Relaxed structures: P63/mmc Ti2AlN(0001) on 4H SiC(0001)A

4 cells of Ti2AlN(0001) on 4 of SiC(0001)A, with [1-210] along [11-20]; the film is strained by +3.3% and +3.3% in the plane and −1.7% along its normal. The learned potential PET-MAD placed the film on the substrate, for up to three pairs of terminations. DFT then relaxed up to 6 Å on each side of the interface, with the rest of the substrate held and the rest of the film rigid, and the same atoms of each slab alone.

The interface (8 Al, 40 C, 8 N, 40 Si and 16 Ti atoms), relaxed in r2SCAN+rVV10:
112
Lattice="6.1479 0 0 -3.074 5.3243 0 0 0 50.4" pbc="T T F"
Si 3.072 1.773 6.746
C 1.629 0.942 7.673
C 4.512 0.941 7.671
C 3.071 3.441 7.669
C -0.004 3.549 7.807
Si 3.071 5.324 8.018
Si -1.455 2.71 8.366
Si 1.448 2.712 8.364
Si -0.003 5.225 8.366
C 3.073 5.324 10.072
C 3.073 0.009 10.244
C 1.545 2.656 10.243
C 4.6 2.656 10.243
Si -0.001 1.761 10.81
Si 3.073 1.773 10.843
Si -1.55 4.443 10.81
Si 1.548 4.443 10.81
C 0 1.775 12.713
C 3.074 1.775 12.713
C -1.537 4.437 12.713
C 1.537 4.437 12.713
Si 0 0 13.336
Si 3.074 0 13.336
Si -1.537 2.662 13.336
Si 1.537 2.662 13.336
C 0 0 15.221
C 3.074 0 15.221
C -1.537 2.662 15.221
C 1.537 2.662 15.221
Si 1.537 0.887 15.852
Si 4.611 0.887 15.852
Si 0 3.549 15.852
Si 3.074 3.549 15.852
C 1.537 0.887 17.744
C 4.611 0.887 17.744
C 0 3.549 17.744
C 3.074 3.549 17.744
Si 0 0 18.367
Si 3.074 0 18.367
Si -1.537 2.662 18.367
Si 1.537 2.662 18.367
C 0 0 20.253
C 3.074 0 20.253
C -1.537 2.662 20.253
C 1.537 2.662 20.253
Si 0 1.775 20.884
Si 3.074 1.775 20.884
Si -1.537 4.437 20.884
Si 1.537 4.437 20.884
C 0 1.775 22.776
C 3.074 1.775 22.776
C -1.537 4.437 22.776
C 1.537 4.437 22.776
Si 0 0 23.399
Si 3.074 0 23.399
Si -1.537 2.662 23.399
Si 1.537 2.662 23.399
C 0 0 25.284
C 3.074 0 25.284
C -1.537 2.662 25.284
C 1.537 2.662 25.284
Si 1.537 0.887 25.934
Si 4.611 0.88 25.909
Si 0.006 3.553 25.909
Si 3.068 3.553 25.909
C 1.537 0.887 27.836
C 4.611 0.879 27.799
C 0.008 3.554 27.799
C 3.067 3.554 27.799
Si -1.537 2.662 28.345
Si 1.537 2.683 28.467
Si 0.019 5.313 28.467
Si 3.055 5.313 28.467
C -1.537 2.662 30.223
C 1.536 2.683 30.346
C 0.018 5.314 30.347
C 3.055 5.314 30.346
Si 0.011 1.768 30.71
Si 3.062 1.769 30.71
Si -1.538 4.45 30.71
Ti 0.016 0.007 32.538
Ti 3.061 0.007 32.536
Ti 1.539 2.645 32.538
Ti -1.536 2.661 32.615
N 1.534 0.889 33.709
N 4.609 0.884 33.712
N 0.002 3.553 33.712
N 3.07 3.552 33.713
Ti -0.004 1.777 34.829
Ti 3.068 1.774 34.83
Ti -1.54 4.442 34.83
Ti 1.533 4.439 34.795
Al -1.534 2.661 37.034
Al 1.54 2.661 37.034
Al -3.071 5.323 37.034
Al 0.003 5.323 37.034
Ti 0.002 1.771 39.216
Ti 3.076 1.771 39.216
Ti -1.535 4.433 39.216
Ti 1.539 4.433 39.216
N 1.538 0.884 40.333
N 4.612 0.884 40.333
N 0.001 3.546 40.333
N 3.075 3.546 40.333
Ti -1.534 2.659 41.472
Ti 1.54 2.659 41.472
Ti -3.071 5.321 41.472
Ti 0.003 5.321 41.472
Al 0.007 1.774 43.671
Al 3.081 1.774 43.671
Al -1.53 4.436 43.671
Al 1.544 4.436 43.671

The strained slab of P63/mmc Ti2AlN(0001) alone (8 Al, 8 N and 16 Ti atoms), relaxed in r2SCAN+rVV10:
32
Lattice="6.1479 0 0 -3.074 5.3243 0 0 0 25.6" pbc="T T F"
Ti 1.538 2.659 7.249
Ti 4.612 2.659 7.249
Ti 0.001 5.322 7.249
Ti 3.075 5.322 7.249
N 1.533 0.887 8.333
N 4.607 0.887 8.333
N -0.004 3.549 8.333
N 3.07 3.549 8.333
Ti -0.006 1.776 9.467
Ti 3.068 1.776 9.467
Ti -1.543 4.438 9.467
Ti 1.531 4.438 9.467
Al 3.072 0 11.684
Al 6.146 0 11.684
Al 1.535 2.662 11.684
Al 4.609 2.662 11.684
Ti -0.002 1.772 13.865
Ti 3.071 1.772 13.865
Ti -1.539 4.434 13.865
Ti 1.535 4.434 13.865
N 1.533 0.885 14.982
N 4.607 0.885 14.982
N -0.004 3.547 14.982
N 3.07 3.547 14.982
Ti 1.536 2.66 16.121
Ti 4.61 2.66 16.121
Ti -0.001 5.322 16.121
Ti 3.073 5.322 16.121
Al 0.002 1.775 18.32
Al 3.076 1.775 18.32
Al -1.535 4.437 18.32
Al 1.539 4.437 18.32

The interface (8 Al, 40 C, 8 N, 40 Si and 16 Ti atoms), relaxed in r2SCAN+rVV10:
112
Lattice="6.1479 0 0 -3.074 5.3243 0 0 0 50.4" pbc="T T F"
C 1.532 0.915 6.851
C 0.015 3.538 6.862
C 3.045 3.537 6.857
Si 1.531 2.664 7.282
Si -1.545 2.845 7.357
Si -2.903 5.225 7.366
Si -0.171 5.233 7.359
C 3.09 0.01 9.267
C 6.129 0.01 9.268
C 4.609 2.639 9.267
C 1.536 2.662 9.273
Si 0.011 1.781 9.874
Si 3.061 1.78 9.874
Si -1.537 4.435 9.876
Si 1.536 4.423 9.873
C 0 1.775 11.77
C 3.074 1.775 11.77
C -1.537 4.437 11.77
C 1.537 4.437 11.77
Si 0 0 12.393
Si 3.074 0 12.393
Si -1.537 2.662 12.393
Si 1.537 2.662 12.393
C 0 0 14.279
C 3.074 0 14.279
C -1.537 2.662 14.279
C 1.537 2.662 14.279
Si 1.537 0.887 14.909
Si 4.611 0.887 14.909
Si 0 3.549 14.909
Si 3.074 3.549 14.909
C 1.537 0.887 16.801
C 4.611 0.887 16.801
C 0 3.549 16.801
C 3.074 3.549 16.801
Si 0 0 17.424
Si 3.074 0 17.424
Si -1.537 2.662 17.424
Si 1.537 2.662 17.424
C 0 0 19.31
C 3.074 0 19.31
C -1.537 2.662 19.31
C 1.537 2.662 19.31
Si 0 1.775 19.941
Si 3.074 1.775 19.941
Si -1.537 4.437 19.941
Si 1.537 4.437 19.941
C 0 1.775 21.833
C 3.074 1.775 21.833
C -1.537 4.437 21.833
C 1.537 4.437 21.833
Si 0 0 22.456
Si 3.074 0 22.456
Si -1.537 2.662 22.456
Si 1.537 2.662 22.456
C 0 0 24.341
C 3.074 0 24.341
C -1.537 2.662 24.341
C 1.537 2.662 24.341
Si 1.537 0.887 24.972
Si 4.611 0.887 24.972
Si 0 3.549 24.972
Si 3.074 3.549 24.972
C 3.074 3.55 26.834
C 1.542 0.885 26.881
C 4.606 0.885 26.881
C 0 3.555 26.881
Si 3.074 0 27.531
Si 1.555 2.673 27.473
Si 4.592 2.673 27.474
Si 3.074 5.303 27.473
C 1.561 2.677 29.346
C 4.586 2.677 29.347
C 3.073 5.297 29.346
C 3.073 0.001 29.48
Si 0 1.775 29.826
Si 3.073 1.799 30.089
Si -1.558 4.427 30.089
Si 1.556 4.426 30.086
C 0.004 1.774 31.569
Ti 0.004 5.323 32.509
Ti -0.001 0.046 32.555
Ti -1.496 2.64 32.559
Ti 1.498 2.642 32.555
N 1.551 0.881 33.695
N 4.596 0.882 33.693
N 3.077 3.549 33.703
N -0.002 3.568 33.693
Ti -0.003 1.778 34.836
Ti 3.073 1.775 34.802
Ti -1.536 4.44 34.802
Ti 1.534 4.44 34.803
Al 0.004 0 37.019
Al 3.078 0 37.019
Al -1.533 2.662 37.019
Al 1.541 2.662 37.019
Ti 0.003 1.773 39.2
Ti 3.077 1.773 39.2
Ti -1.534 4.435 39.2
Ti 1.54 4.435 39.2
N 1.539 0.886 40.317
N 4.613 0.886 40.317
N 0.002 3.548 40.317
N 3.076 3.548 40.317
Ti -1.533 2.66 41.456
Ti 1.541 2.66 41.456
Ti -3.07 5.322 41.456
Ti 0.004 5.322 41.456
Al 0.008 1.775 43.655
Al 3.082 1.775 43.655
Al -1.529 4.438 43.655
Al 1.545 4.438 43.655

The interface (8 Al, 40 C, 8 N, 40 Si and 16 Ti atoms), relaxed in r2SCAN+rVV10:
112
Lattice="6.1479 0 0 -3.074 5.3243 0 0 0 50.4" pbc="T T F"
C 0.018 0.01 6.851
C 3.049 0.013 6.857
C 1.536 2.64 6.859
Si 1.532 0.888 7.288
Si 4.608 0.702 7.361
Si 0.149 3.639 7.357
Si 2.921 3.638 7.356
C 1.536 0.887 9.275
C 4.61 0.903 9.27
C -0.016 3.542 9.269
C 3.088 3.54 9.269
Si 0.014 0.008 9.853
Si 3.058 0.009 9.855
Si 1.536 2.645 9.854
Si 4.611 2.661 9.863
C 0 0 11.753
C 3.074 0 11.753
C -1.537 2.662 11.753
C 1.537 2.662 11.753
Si 0 1.775 12.384
Si 3.074 1.775 12.384
Si -1.537 4.437 12.384
Si 1.537 4.437 12.384
C 0 1.775 14.276
C 3.074 1.775 14.276
C -1.537 4.437 14.276
C 1.537 4.437 14.276
Si 0 0 14.899
Si 3.074 0 14.899
Si -1.537 2.662 14.899
Si 1.537 2.662 14.899
C 0 0 16.785
C 3.074 0 16.785
C -1.537 2.662 16.785
C 1.537 2.662 16.785
Si 1.537 0.887 17.416
Si 4.611 0.887 17.416
Si 0 3.549 17.416
Si 3.074 3.549 17.416
C 1.537 0.887 19.307
C 4.611 0.887 19.307
C 0 3.549 19.307
C 3.074 3.549 19.307
Si 0 0 19.93
Si 3.074 0 19.93
Si -1.537 2.662 19.93
Si 1.537 2.662 19.93
C 0 0 21.816
C 3.074 0 21.816
C -1.537 2.662 21.816
C 1.537 2.662 21.816
Si 0 1.775 22.447
Si 3.074 1.775 22.447
Si -1.537 4.437 22.447
Si 1.537 4.437 22.447
C 0 1.775 24.339
C 3.074 1.775 24.339
C -1.537 4.437 24.339
C 1.537 4.437 24.339
Si 0 0 24.962
Si 3.074 0 24.962
Si -1.537 2.662 24.962
Si 1.537 2.662 24.962
C 3.081 0.005 26.849
C 6.14 0.005 26.849
C 4.611 2.654 26.849
C 1.537 2.663 26.864
Si 1.536 0.868 27.466
Si 4.61 0.888 27.511
Si -0.018 3.56 27.467
Si 3.091 3.561 27.466
C 1.536 0.86 29.347
C -0.025 3.565 29.348
C 3.098 3.565 29.347
C 4.61 0.889 29.468
Si 1.536 2.663 29.818
Si -1.538 2.685 30.087
Si -3.057 5.315 30.084
Si -0.02 5.315 30.087
C 1.539 2.662 31.564
Ti 1.535 0.935 32.547
Ti 4.613 0.887 32.508
Ti 3.033 3.529 32.548
Ti 0.04 3.527 32.552
N -0.016 1.77 33.688
N 3.086 1.769 33.69
N -1.536 4.437 33.697
N 1.534 4.455 33.688
Ti 3.073 0.004 34.796
Ti 6.144 0.004 34.797
Ti 1.533 2.666 34.831
Ti 4.608 2.663 34.796
Al 1.539 0.888 37.013
Al 4.613 0.888 37.013
Al 0.002 3.55 37.013
Al 3.076 3.55 37.013
Ti -1.536 2.661 39.195
Ti 1.538 2.661 39.195
Ti -3.073 5.323 39.195
Ti 0.001 5.323 39.195
N 0 1.774 40.312
N 3.074 1.774 40.312
N -1.537 4.436 40.312
N 1.537 4.436 40.312
Ti 1.539 0.886 41.451
Ti 4.613 0.886 41.451
Ti 0.002 3.548 41.451
Ti 3.076 3.548 41.451
Al 0.006 0.001 43.65
Al 3.08 0.001 43.65
Al -1.531 2.663 43.65
Al 1.543 2.663 43.65
